Relaxed structures: Os3Ir on amorphous ZrO2

The learned potential PET-MAD made the oxide and the electrode by melting and quenching. DFT then relaxed the atoms toward forces of 0.1 eV/Å.

A periodic stack of oxide and electrode (Ir22O84Os64Zr42), relaxed in r2SCAN:
212
Lattice="10.5 0 0 0 10.5 0 0 0 26.3163" pbc="T T T"
Zr 5.192 5.516 0.042
Zr 2.158 8.335 0.178
Zr 9.83 0.553 0.311
Zr 2.337 2.935 0.461
Zr 7.676 3.144 0.686
Zr 9.878 5.812 0.719
O 0.905 9.822 0.808
O 3.499 4.489 0.902
O 6.088 9.732 0.907
O 3.66 6.94 1.091
O 0.992 6.945 1.181
O 0.933 4.334 1.323
O 6.413 7.099 1.266
O 3.366 9.518 1.317
O 6.047 1.825 1.355
O 0.819 1.764 1.472
O 6.091 4.424 1.657
O 8.687 1.66 1.795
O 8.762 9.595 1.78
O 3.412 1.936 1.981
O 8.812 4.374 1.974
Zr 4.898 8.354 2.064
Zr 2.332 5.621 2.238
O 9.015 6.842 2.272
Zr 7.177 0.233 2.445
Zr 2.119 0.355 2.436
Zr 10.321 2.987 2.946
Zr 7.183 5.893 2.901
Zr 5.194 2.923 3.067
Zr 9.344 8.467 3.453
O 5.697 9.539 3.48
O 3.55 4.502 3.598
O 5.395 7.009 3.614
O 2.71 7.103 3.631
O 0.593 9.643 3.588
O 6.702 1.717 3.81
O 0.568 4.69 3.807
O 1.49 1.955 3.969
O 3.135 10 3.951
O 6.393 4.512 4.194
O 8.005 9.841 4.301
O 7.817 7.291 4.383
O 9.391 2.001 4.515
O 4.216 2.021 4.619
O 0.065 7.392 4.9
Zr 1.787 8.534 4.864
Zr 4.101 6.154 5.046
Zr 6.33 8.428 5.129
Zr 2.764 3.442 5.302
Zr 7.721 1.097 5.557
Zr 3.879 0.283 5.744
Zr 0.532 1.217 5.73
Zr 0.004 5.452 5.763
O 2.165 5.564 5.836
O 3.865 8.32 5.762
O 0.713 3.34 6.012
O 4.442 4.378 6.072
O 8.566 4.924 6.073
O 1.766 10.087 6.111
O 5.947 10.339 6.085
O 5.79 6.664 6.161
O 9.412 0.152 6.364
O 6.781 2.646 6.417
Zr 6.542 4.67 6.439
O 2.709 1.795 6.57
Os 3.87 7.611 7.707
Os 2.143 5.53 7.905
Os 0.658 3.185 7.995
Os 8.878 4.66 8.175
Os 9.46 0.711 8.264
Os 5.875 0.082 8.436
Os 3.481 1.462 8.439
Os 7.335 2.442 8.366
Ir 9.926 7.13 8.499
Ir 8.103 8.818 8.595
Ir 6.376 4.631 9.323
Os 5.691 8.054 9.322
Os 3.554 9.619 9.259
Os 2.709 3.658 9.527
Os 1.984 7.565 9.453
Ir 4.079 5.847 9.599
Ir 1.005 1.278 9.783
Os 0.455 4.977 9.787
Os 9.433 2.793 9.874
Os 5.494 2.219 10.074
Os 7.776 0.631 10.189
Os 9.97 9.616 10.192
Os 8.317 5.988 10.26
Os 5.5 10.111 10.975
Ir 3.276 1.303 11.069
Os 10.404 7.235 11.147
Os 7.694 8.414 11.105
Ir 1.755 9.595 11.186
Os 3.849 7.936 11.357
Ir 5.975 6.25 11.459
Os 2.118 5.961 11.618
Os 1.252 3.283 11.72
Os 3.908 3.881 11.826
Os 7.648 2.628 11.926
Ir 9.422 4.506 11.937
Ir 9.912 1.09 12.03
Os 7.504 0.036 12.735
Os 5.328 1.759 12.697
Os 9.695 8.945 12.923
Os 5.921 8.383 13.036
Os 3.773 10.07 12.98
Os 7.992 6.611 13.155
Os 2.031 7.997 13.312
Os 4.125 6.26 13.363
Os 2.813 2.075 13.543
Ir 6.135 4.395 13.5
Os 0.095 6.322 13.691
Os 1.201 10.47 13.818
Ir 2.132 4.585 13.896
Os 0.306 2.575 14.135
Os 8.712 4.28 14.324
Os 7.25 2.144 14.422
Os 9.281 0.436 14.549
Os 7.855 8.734 14.837
Os 5.723 10.378 14.752
Ir 4.056 8.317 15.021
Os 4.827 2.382 15.182
Os 6.145 6.629 15.216
Os 10.476 8.453 15.427
Os 3.212 0.34 15.504
Ir 4.103 4.878 15.669
Os 8.795 6.442 15.74
Ir 1.984 6.699 15.68
Os 0.313 4.61 15.988
Os 2.312 2.901 16.078
Os 0.729 0.9 16.23
Os 6.733 4.064 16.151
Os 9.107 2.559 16.306
Os 7.573 0.427 16.476
Os 6.006 8.804 16.94
Ir 5.099 0.758 17.257
Os 4.449 6.769 17.331
Ir 8.633 8.687 17.341
Os 3.274 9.102 17.335
Os 2.352 4.99 17.647
Os 7.003 6.601 17.608
Os 0.194 6.726 17.606
Os 4.377 3.155 17.717
Ir 8.824 4.673 17.765
Ir 0.812 9.267 17.787
Os 2.58 1.036 17.967
Os 0.553 2.893 17.963
Ir 9.508 0.663 18.159
Os 7.281 2.382 18.162
Ir 6.048 4.643 18.69
Ir 6.953 10.301 18.878
O 0.082 6.833 19.675
O 3.531 7.715 19.831
O 2.381 5.032 19.895
O 2.695 0.946 19.954
O 0.753 2.988 20.034
Zr 2.947 2.984 19.979
O 7.32 1.533 20.182
Zr 3.39 9.6 20.434
Zr 9.322 2.078 20.473
O 5.23 5.079 20.541
O 7.296 7.073 20.629
O 5.511 9.962 20.61
O 9.011 4.093 20.671
Zr 0.364 5.048 20.709
Zr 7.274 5.13 21.088
Zr 3.696 6.221 21.135
O 1.45 9.489 21.249
Zr 10.454 8.124 21.289
O 8.815 9.233 21.451
O 4.083 2.466 21.586
Zr 5.862 1.39 21.704
Zr 6.797 8.613 21.681
O 1.675 6.669 21.943
O 6.77 3.187 21.987
O 9.588 6.369 22.201
O 4.908 7.585 22.274
O 9.617 1.404 22.404
O 0.689 4.176 22.542
O 3.6 9.884 22.543
O 7.045 0.086 22.688
O 3.347 4.851 22.813
O 1.861 1.768 23.096
O 6.903 5.55 23.082
Zr 1.649 10.291 23.226
O 0.066 8.887 23.329
Zr 8.915 10.133 23.462
Zr 3.48 2.925 23.58
O 5.292 1.879 23.708
O 8.796 3.924 23.719
Zr 1.64 5.629 23.738
O 7.694 8.169 23.677
Zr 10.429 2.756 23.971
Zr 6.727 3.623 23.961
Zr 8.645 6.143 23.99
Zr 4.209 8.373 23.995
O 0.075 0.65 24.647
O 2.747 7.007 24.82
O 2.583 9.487 24.85
O 5.489 9.711 24.785
O 1.832 3.688 24.855
O 4.909 4.203 24.876
O 10.487 5.665 24.998
O 5.5 7.2 25.198
O 7.069 2.085 25.363
O 3.55 1.787 25.545
O 8.333 10.099 25.469
Zr 5.387 0.98 25.715
O 7.356 4.818 25.732
Zr 7.107 8.424 25.817
O 9.601 2.638 25.927
O 8.672 7.132 25.886

A periodic stack of oxide and electrode (Ir22O84Os64Zr42), relaxed in r2SCAN:
212
Lattice="10.5 0 0 0 10.5 0 0 0 26.8036" pbc="T T T"
Zr 6.718 8.277 0.177
Zr 4.128 10.44 0.233
Zr 8.151 1.551 0.357
Zr 3.82 3.287 0.372
O 7.28 10.249 0.843
O 7.448 3.481 0.884
O 0.469 5.071 0.949
O 2.008 2.621 1.156
O 5.974 6.544 1.2
Zr 10.062 6.724 1.207
O 4.918 8.833 1.181
O 9.89 2.535 1.284
O 2.358 10.347 1.305
O 4.793 1.499 1.537
O 2.272 7.533 1.669
O 4.143 4.692 1.796
O 8.155 8.057 1.76
O 10.446 10.332 1.868
Zr 4.165 7.167 2.262
O 8.695 5.52 2.364
O 7.892 1.479 2.549
Zr 8.488 9.825 2.595
Zr 1.001 1.954 2.713
Zr 8.354 3.523 2.801
Zr 1.541 9.02 2.855
O 10.325 7.699 3.085
Zr 5.809 1.23 3.413
O 3.57 8.795 3.489
O 6.219 3.313 3.655
O 6.719 9.959 3.709
O 10.166 3.115 3.798
Zr 4.044 4.43 3.779
O 2.515 3 3.906
O 2.752 5.947 3.876
O 5.279 6.263 3.937
O 1.502 0.408 3.959
Zr 8.854 6.574 4.13
O 9.283 10.111 4.505
O 4.238 0.943 4.703
O 8.256 4.547 4.691
O 1.457 8.685 5.129
O 7.652 7.77 5.189
O 10.36 5.978 5.26
O 6.881 1.44 5.45
Zr 3.58 9.558 5.371
O 4.511 3.551 5.634
Zr 1.885 6.648 5.551
Zr 10.214 3.893 5.738
Zr 6.672 3.546 5.801
Zr 5.765 7.016 5.768
Zr 7.539 10.067 5.754
Zr 0.429 10.498 5.828
Zr 2.852 2.351 5.875
O 3.743 7.465 5.94
O 0.699 2.069 5.998
O 5.573 9.257 5.965
O 1.778 4.486 6.136
O 2.477 0.336 6.547
O 6.347 5.355 6.546
O 8.568 3.253 6.785
O 9.25 10.345 6.932
Os 1.778 5.413 7.955
Os 5.285 9.065 7.951
Ir 2.73 9.916 8.469
Os 8.623 3.479 8.698
Os 9.977 9.983 8.743
Ir 0.833 7.836 8.821
Ir 3.354 3.715 8.879
Ir 1.453 1.733 8.977
Os 10.167 5.483 9.142
Os 3.388 7.389 9.192
Os 7.223 9.821 9.205
Os 8.589 7.615 9.327
Os 5.848 2.931 9.59
Ir 6.059 7.414 9.744
Os 3.847 1.387 9.764
Ir 7.45 5.283 9.848
Os 8.702 1.435 9.908
Os 4.835 5.229 10.157
Ir 4.644 9.625 10.374
Ir 1.947 5.447 10.543
Ir 10.438 3.373 10.678
Ir 2.076 8.952 10.873
Ir 0.39 0.663 11.071
Os 0.007 7.194 11.15
Os 9.045 9.311 11.104
Os 2.39 2.92 11.159
Os 6.69 0.909 11.315
Os 7.091 3.506 11.743
Ir 4.143 7.419 11.718
Os 6.56 8.847 11.898
Ir 4.743 2.345 12.132
Ir 9.027 5.195 12.094
Os 2.889 0.536 12.326
Ir 6.404 6.157 12.28
Os 3.797 4.866 12.403
Os 9.03 1.971 12.454
Os 1.805 6.637 12.919
Os 8.681 7.591 13.021
Os 0.385 9.104 13.054
Os 0.455 3.857 13.226
Os 8.376 10.133 13.41
Os 5.183 10.435 13.496
Os 0.767 1.182 13.644
Os 2.992 8.774 13.605
Os 2.79 2.823 13.789
Os 5.713 4.112 13.828
Os 6.872 1.801 14.023
Os 8.602 3.742 14.331
Os 4.454 6.497 14.37
Ir 6.643 8.491 14.45
Os 10.088 5.966 14.549
Os 7.389 5.92 14.661
Os 2.921 0.582 15.031
Os 2.084 5.15 14.96
Os 9.101 1.352 15.234
Os 1.29 7.82 15.319
Os 9.25 8.567 15.298
Os 4.782 2.283 15.648
Os 1.032 2.699 15.713
Os 4.428 8.992 15.694
Os 6.458 0.146 15.905
Os 0.622 10.349 15.974
Ir 5.489 4.657 16.3
Ir 6.072 7.132 16.599
Os 7.233 2.562 16.667
Os 3.342 6.677 16.68
Ir 9.504 3.931 16.757
Os 8.619 6.522 16.935
Os 3.004 3.938 17.056
Os 0.794 5.909 17.18
Os 4.296 0.483 17.463
Os 10.419 8.31 17.533
Ir 2.445 9.043 17.451
Ir 7.814 8.975 17.515
Os 9.029 0.634 17.584
Os 2.099 1.397 17.61
Os 5.084 3.018 18.235
Os 7.154 4.62 18.331
Os 5.017 8.744 18.29
Os 0.977 3.58 18.468
Os 6.618 0.754 18.576
Ir 4.843 5.751 18.567
Os 0.513 10.479 18.778
Os 8.724 2.704 18.951
Os 9.493 5.34 18.989
Os 7.056 7.091 19.039
O 3.589 5.959 20.11
O 4.339 9.133 20.229
O 5.067 3.083 20.343
O 1.795 3.819 20.337
Zr 1.6 6.256 20.445
O 0.269 0.175 20.7
O 6.367 0.704 20.711
O 7.11 8.383 20.697
Zr 8.3 10.233 20.675
O 8.83 1.921 20.848
O 10.07 5.943 20.759
Zr 5.137 7.408 21.03
Zr 0.549 2.322 21.185
O 1.717 8.043 21.235
Zr 7.005 3.041 21.33
Zr 4.393 0.265 21.499
Zr 3.623 3.98 21.588
Zr 8.371 6.86 21.565
O 9.47 8.61 21.574
O 2.937 1.72 21.659
O 7.658 4.852 22.083
O 4.768 5.724 22.134
O 2.137 5.475 22.236
Zr 0.726 9.39 22.307
O 10.346 3.641 22.39
O 4.742 8.82 22.701
O 5.423 3.502 22.854
O 6.712 7.352 22.915
O 7.983 10.359 22.851
O 0.48 1.169 23.022
O 2.631 10.075 23.041
O 7.837 2.464 23.216
O 5.267 0.779 23.296
O 2.799 3.424 23.519
O 9.225 6.43 23.461
Zr 9.088 4.309 23.745
Zr 5.861 5.721 23.827
Zr 6.471 9.399 23.816
Zr 2.508 1.473 24.004
O 1.476 7.524 24.127
Zr 9.192 0.974 24.193
Zr 2.104 5.402 24.23
O 10.302 9.531 24.206
Zr 3.318 8.442 24.269
Zr 5.931 2.484 24.503
O 3.869 6.475 24.488
O 7.26 4.479 24.766
Zr 9.669 7.694 24.931
O 0.243 5.001 24.963
O 7.892 8.737 25.181
O 9.422 2.828 25.3
O 7.187 1.179 25.361
O 5.191 9.323 25.446
O 6.205 6.762 25.532
O 1.297 1.532 25.595
O 4.106 1.649 25.62
O 2.633 9.706 25.692
O 5.285 3.993 25.944
O 2.497 4.215 25.982
O 9.499 0.411 26.179
Zr 0.568 3.507 26.516
O 8.651 6.435 26.478
Zr 0.821 10.194 26.637
O 0.176 8.217 26.683
Zr 6.902 5.227 26.766

A periodic stack of oxide and electrode (Ir22O84Os64Zr42), relaxed in r2SCAN:
212
Lattice="10.5 0 0 0 10.5 0 0 0 26.6967" pbc="T T T"
O 3.781 3.092 0.012
O 8.712 4.322 0.023
Zr 7.912 9.329 0.047
O 4.258 10.144 0.001
Zr 1.861 5.597 0.208
Zr 7.656 2.468 0.314
Zr 6.074 6.251 0.258
O 0.476 0.836 0.5
Zr 1.937 2.302 0.72
O 4.059 6.683 0.722
O 5.76 1.659 0.805
O 8.185 0.635 1.044
O 6.262 4.336 1.144
O 1.792 7.534 1.091
O 6.298 8.988 1.336
O 7.774 6.624 1.389
O 2.445 4.261 1.817
O 0.065 5.677 1.828
O 9.114 8.959 1.79
O 3.317 1.267 1.864
Zr 4.702 3.341 1.956
Zr 5.193 0.117 2.129
O 8.401 2.868 2.235
Zr 8.679 4.935 2.246
Zr 9.832 0.568 2.255
Zr 0.23 7.693 2.53
O 0.86 2.042 2.617
O 3.64 9.2 2.583
O 5.658 6.787 2.909
Zr 3.642 7.258 2.854
O 0.791 9.719 2.944
Zr 7.25 8.081 2.969
O 5.457 1.973 3.214
Zr 2.336 0.518 3.599
Zr 1.342 3.94 3.636
O 6.543 9.991 3.594
O 1.755 6.976 3.702
O 9.055 7.23 3.749
O 4.665 4.373 3.766
O 9.858 4.068 3.917
O 7.361 4.688 3.973
O 9.212 1.056 4.141
O 2.788 2.512 4.075
Zr 8.254 2.84 4.508
O 4.043 0.258 4.729
O 4.03 6.82 4.896
Zr 5.827 5.764 4.981
O 6.736 7.868 5.009
Zr 4.577 2.631 5.077
O 1.296 0.541 5.402
O 1.898 4.626 5.353
O 6.61 1.69 5.504
Zr 6.449 10.18 5.615
Zr 2.166 6.541 5.853
O 0.044 6.692 5.899
Zr 8.665 7.513 5.89
O 8.498 9.65 5.904
Zr 9.951 0.614 6.201
O 9.244 2.527 6.292
O 5.112 4.279 6.334
O 2.143 8.607 6.288
O 7.486 5.949 6.474
O 3.493 2.007 6.658
Zr 3.003 10.459 6.689
O 5.024 10.091 7.085
Os 0.013 6.437 7.862
Ir 1.185 4.164 8.173
Os 1.446 8.499 8.182
Os 9.457 2.543 8.342
Os 4.851 4.159 8.327
Os 7.95 6.452 8.4
Ir 2.669 1.975 8.502
Ir 2.857 6.238 8.538
Ir 6.738 2.118 8.809
Os 0.596 0.235 8.855
Ir 6.997 8.691 9.004
Os 4.854 0.052 9.074
Ir 8.554 0.308 9.2
Os 5.258 6.484 9.177
Os 9.596 8.394 9.195
Os 7.055 4.464 9.527
Ir 9.636 4.839 9.725
Os 3.364 8.421 9.803
Os 2.907 4.172 10.053
Os 0.788 2.629 10.199
Os 4.51 2.237 10.368
Os 2.583 0.548 10.654
Os 8.633 2.524 10.863
Os 7.049 6.912 10.93
Ir 1.05 8.721 10.909
Os 6.603 0.855 10.985
Os 5.5 9.028 11.045
Os 8.186 9.216 11.349
Os 10.307 0.474 11.354
Os 5.279 4.898 11.374
Os 3.202 6.448 11.37
Os 9.669 6.94 11.416
Ir 1.067 4.967 11.687
Os 8.069 4.855 11.936
Os 2.723 2.91 12.407
Os 4.456 0.728 12.466
Ir 3.257 8.864 12.511
Os 6.247 2.8 12.619
Os 0.086 2.571 12.721
Os 5.254 7.056 12.912
Os 1.275 7.221 13.061
Os 1.809 0.572 13.207
Ir 8.257 0.782 13.164
Ir 10.061 9.129 13.274
Ir 8.06 7.436 13.415
Os 6.259 9.533 13.442
Os 9.846 5.309 13.724
Os 4.461 4.489 13.793
Os 8.327 3.345 13.997
Ir 1.912 4.952 14.148
Os 4.074 1.981 14.597
Ir 6.828 5.563 14.66
Os 3.364 7.175 14.68
Os 10.307 0.576 14.931
Os 4.047 9.753 14.901
Os 1.527 9.119 15.092
Ir 0.362 3.08 15.244
Os 8.214 9.64 15.299
Os 6.23 0.736 15.352
Os 6.076 3.258 15.378
Os 5.801 7.872 15.389
Os 0.052 7.052 15.46
Os 2.175 1.052 15.85
Os 8.395 1.877 16.072
Os 2.746 3.694 16.225
Os 9.219 4.753 16.246
Os 4.668 5.417 16.276
Ir 8.175 7.159 16.426
Os 2.058 6.164 16.673
Os 3.752 8.141 17.023
Os 10.135 9.109 17.171
Ir 4.461 0.546 17.305
Os 6.931 4.845 17.325
Os 6.436 9.529 17.309
Os 0.056 1.405 17.432
Ir 4.991 3.117 17.723
Ir 2.022 9.88 17.701
Os 0.6 4.001 17.908
Os 5.812 7.158 18.036
Os 8.452 0.26 18.12
Ir 2.488 2.054 18.209
Os 8.687 3.121 18.251
Os 0.643 7.188 18.393
Ir 3.039 4.648 18.537
Os 9.116 5.778 18.574
Os 8.13 8.229 18.741
Zr 6.065 1.492 19.618
O 7.847 0.456 19.983
O 7.555 2.977 19.973
O 5.612 6.542 19.983
O 1.119 7.25 20.339
O 3.066 5.128 20.543
Zr 5.023 4.706 20.636
O 7.602 8.313 20.725
O 4.848 2.655 20.81
Zr 1.012 5.086 20.757
Zr 5.359 8.417 20.815
O 0.201 10.283 20.783
O 5.264 10.484 20.89
O 9.303 5.485 20.978
O 0.091 3.254 21.194
Zr 8.81 9.944 21.465
Zr 8.555 3.451 21.619
Zr 1.544 8.894 21.613
O 2.598 0.143 21.705
O 3.583 7.984 21.683
O 6.926 4.924 21.935
Zr 0.827 1.458 22.001
Zr 8.105 6.732 22.109
Zr 4.201 1.32 22.259
O 9.089 1.424 22.281
O 2.534 2.551 22.308
O 9.65 8.188 22.348
O 6.556 2.257 22.618
O 4.51 5.066 22.691
O 6.14 7.659 22.663
O 1.645 5.063 22.86
O 7.488 9.944 23.088
Zr 3.279 6.552 23.346
O 1.587 7.703 23.274
O 0.536 10.251 23.31
O 8.376 3.714 23.715
Zr 6.058 4.059 23.746
O 4.719 0.179 23.903
O 0.549 2.462 23.914
O 8.992 6.301 23.925
Zr 7.719 1.31 23.962
O 4.299 2.792 24.021
Zr 2.335 3.519 24.142
Zr 5.914 8.986 24.232
Zr 10.394 7.903 24.363
O 4.086 7.939 24.725
Zr 9.706 4.533 25.06
O 2.876 5.446 25.12
Zr 0.441 0.609 25.154
O 6.493 2.57 25.244
O 6.085 5.352 25.218
O 9.426 9.379 25.371
O 6.771 0.028 25.476
O 2.375 1.462 25.469
O 9.058 1.759 25.484
O 1.478 9.155 25.543
Zr 4.665 1.45 25.684
O 0.3 6.298 25.663
O 6.814 7.886 25.697
O 1.011 3.813 26.111
Zr 3.105 8.602 26.417

A periodic stack of oxide and electrode (Ir22O84Os64Zr42), relaxed in r2SCAN:
212
Lattice="10.5 0 0 0 10.5 0 0 0 26.6011" pbc="T T T"
Zr 7.366 5.622 0.282
Zr 3.96 7.312 0.273
Zr 9.292 8.934 0.347
O 5.237 8.939 0.466
O 2.951 0.393 0.58
Zr 10.23 3.869 0.6
O 8.852 2.167 0.666
O 1.508 2.629 0.781
O 1.121 5.23 0.939
O 2.216 8.137 0.926
Zr 6.79 2.226 1.019
O 5.545 6.266 1.066
O 7.763 7.674 1.145
O 0.335 10.388 1.112
O 5.678 0.69 1.701
O 3.632 3.857 1.747
O 6.652 4.169 1.677
O 10.232 7.794 1.79
O 8.838 5.254 1.872
O 8.282 10.097 1.86
Zr 6.405 9.304 2.195
Zr 2.213 9.778 2.151
Zr 1.39 6.592 2.337
Zr 9.678 1.077 2.533
O 3.55 6.772 2.471
O 10.225 3.122 2.639
Zr 4.89 5.101 2.661
Zr 2.034 2.938 2.91
O 7.773 1.985 3.059
Zr 8.714 7.119 3.075
O 4.116 9.488 3.14
O 1.305 0.835 3.287
Zr 8.106 4.013 3.403
O 2.104 4.845 3.561
O 6.694 7.845 3.598
O 1.719 8.428 3.712
O 3.643 2.081 3.767
O 6.05 3.912 3.938
O 0.083 6.317 3.916
O 6.59 10.341 4.202
O 9.616 0.829 4.548
O 8.103 5.7 4.475
Zr 3.715 7.638 4.476
Zr 4.586 0.561 4.565
O 4.669 5.876 4.592
O 9.042 8.41 4.615
O 1.096 2.881 5.022
Zr 7.726 1.371 5.227
O 8.383 3.347 5.419
Zr 1.066 0.845 5.499
Zr 1.367 4.836 5.473
Zr 0.37 7.826 5.464
O 2.227 6.839 5.609
Zr 7.112 8.652 5.572
O 3.008 0.089 5.711
O 5.72 1.904 5.697
Zr 5.159 3.944 5.735
O 4.951 8.774 5.708
O 3.207 4.169 6.038
O 0.509 9.6 6.212
O 10.351 5.906 6.486
O 7.83 10.316 6.52
Zr 8.365 5.084 6.605
O 7.905 7.147 6.712
O 6.321 5.007 6.847
Os 3.865 9.457 7.523
Os 3.066 4.582 7.954
Os 8.588 0.925 8.146
Ir 3.21 6.948 8.606
Ir 2.863 1.056 8.713
Os 8.073 7.392 8.668
Ir 10.431 5.688 8.769
Os 1.471 3.159 8.93
Ir 5.395 5.511 8.889
Os 5.628 8.379 8.933
Os 0.338 0.701 9.097
Ir 5.288 0.445 9.186
Os 9.555 3.085 9.15
Os 4.61 3.028 9.278
Os 2.159 9.136 9.266
Ir 7.833 4.962 9.421
Os 10.14 8.39 9.531
Os 7.792 9.665 9.53
Ir 7.057 2.41 9.574
Os 3.483 5.093 10.748
Os 1.489 6.971 10.701
Os 6.686 6.939 10.896
Os 0.799 4.466 11.031
Ir 4.024 7.741 10.976
Ir 2.783 2.435 11.135
Os 9.372 6.339 11.066
Os 5.939 4.393 11.211
Os 3.501 10.336 11.168
Os 5.962 9.507 11.294
Ir 0.773 9.901 11.336
Ir 5.331 1.714 11.501
Os 0.13 1.846 11.459
Os 8.701 3.664 11.487
Ir 8.074 0.966 11.723
Os 8.864 8.809 11.855
Os 2.137 5.645 12.933
Os 4.847 6.242 12.949
Ir 7.492 5.472 13.038
Os 0.587 7.785 13.016
Os 4.104 3.766 13.144
Os 6.813 2.875 13.262
Os 1.422 3.13 13.27
Ir 6.731 8.025 13.323
Os 4.271 8.993 13.299
Os 3.41 1.213 13.373
Os 10.124 5.067 13.367
Os 9.922 0.067 13.476
Ir 6.278 0.215 13.549
Os 9.366 2.539 13.739
Os 1.94 9.702 13.882
Os 8.976 7.275 14.21
Os 5.949 4.48 15.01
Os 8.055 9.586 15.047
Os 5.129 1.988 15.157
Os 3.525 5.511 15.187
Os 1.113 6.503 15.24
Os 7.738 1.527 15.327
Os 0.677 1.158 15.394
Os 8.414 5.119 15.439
Ir 2.636 2.973 15.553
Os 5.661 7.041 15.586
Ir 3.305 8.161 15.647
Os 0.044 8.94 15.589
Os 0.127 3.955 15.74
Os 5.36 9.738 15.778
Os 3.124 0.433 15.98
Os 8.168 7.591 16.613
Os 9.35 0.363 17.092
Os 4.475 3.734 17.15
Os 6.879 2.804 17.205
Os 10.113 6.052 17.267
Os 2 4.758 17.367
Ir 6.524 5.34 17.426
Os 3.993 6.521 17.54
Os 5.025 1.115 17.6
Os 1.665 7.665 17.664
Ir 7.046 10.01 17.684
Ir 1.359 10.408 17.661
Ir 0.192 2.358 17.852
Os 8.86 4.083 17.974
Ir 3.9 9.143 17.972
Os 2.694 2.267 18.157
Os 9.859 8.563 18.193
Os 6.178 7.722 18.255
Os 8.302 1.597 18.875
Os 8.352 6.394 18.98
O 1.886 7.644 19.871
O 10.075 9.365 20.023
O 4.336 9.632 19.99
Zr 2.239 4.567 20.138
O 2.676 2.602 20.16
O 3.897 5.694 20.269
O 5.863 7.377 20.284
O 7.969 0.41 20.58
Zr 4.022 1.163 20.63
Zr 5.851 5.131 20.604
Zr 3.744 7.748 20.706
O 8.848 2.641 20.762
O 5.406 3.076 20.839
O 0.591 5.441 20.843
O 8.835 6.67 20.841
Zr 6.466 9.351 20.889
Zr 0.21 7.733 21.063
Zr 9.282 4.645 21.234
Zr 10 0.645 21.308
O 5.715 0.603 21.669
Zr 7.046 2.12 21.677
O 2.964 0.262 22.034
O 0.641 2.131 22.011
O 7.3 4.483 21.963
O 4.933 8.616 22.296
O 2.574 4.376 22.374
O 0.256 9.561 22.355
O 2.526 7.541 22.474
O 5.212 5.815 22.616
O 7.51 8.771 22.588
O 9.856 7.304 22.986
O 8.813 0.748 23.081
O 9.873 4.476 23.188
Zr 1.194 3.328 23.448
Zr 3.165 9.385 23.432
O 7.021 2.537 23.62
Zr 3.438 5.779 23.767
Zr 9.275 9.188 23.792
Zr 6.361 4.488 23.96
Zr 6.133 8.251 24.096
O 4.498 4.099 24.435
Zr 10.321 6.136 24.52
O 4.919 10.008 24.485
O 1.545 5.201 24.553
O 4.092 7.616 24.712
O 1.943 10.059 24.817
O 2.367 2.352 24.881
O 6.697 6.308 24.946
Zr 8.433 1.784 24.974
O 10.35 2.691 25.246
O 7.716 8.863 25.183
O 9.7 0.092 25.431
O 10.229 8.004 25.395
O 7.242 3.782 25.795
Zr 1.138 0.936 25.967
O 6.92 0.936 25.977
O 9.281 5.341 25.988
O 3.456 5.582 26.048
Zr 4.83 0.359 26.311
Zr 3.309 3.581 26.298
O 4.886 2.405 26.524
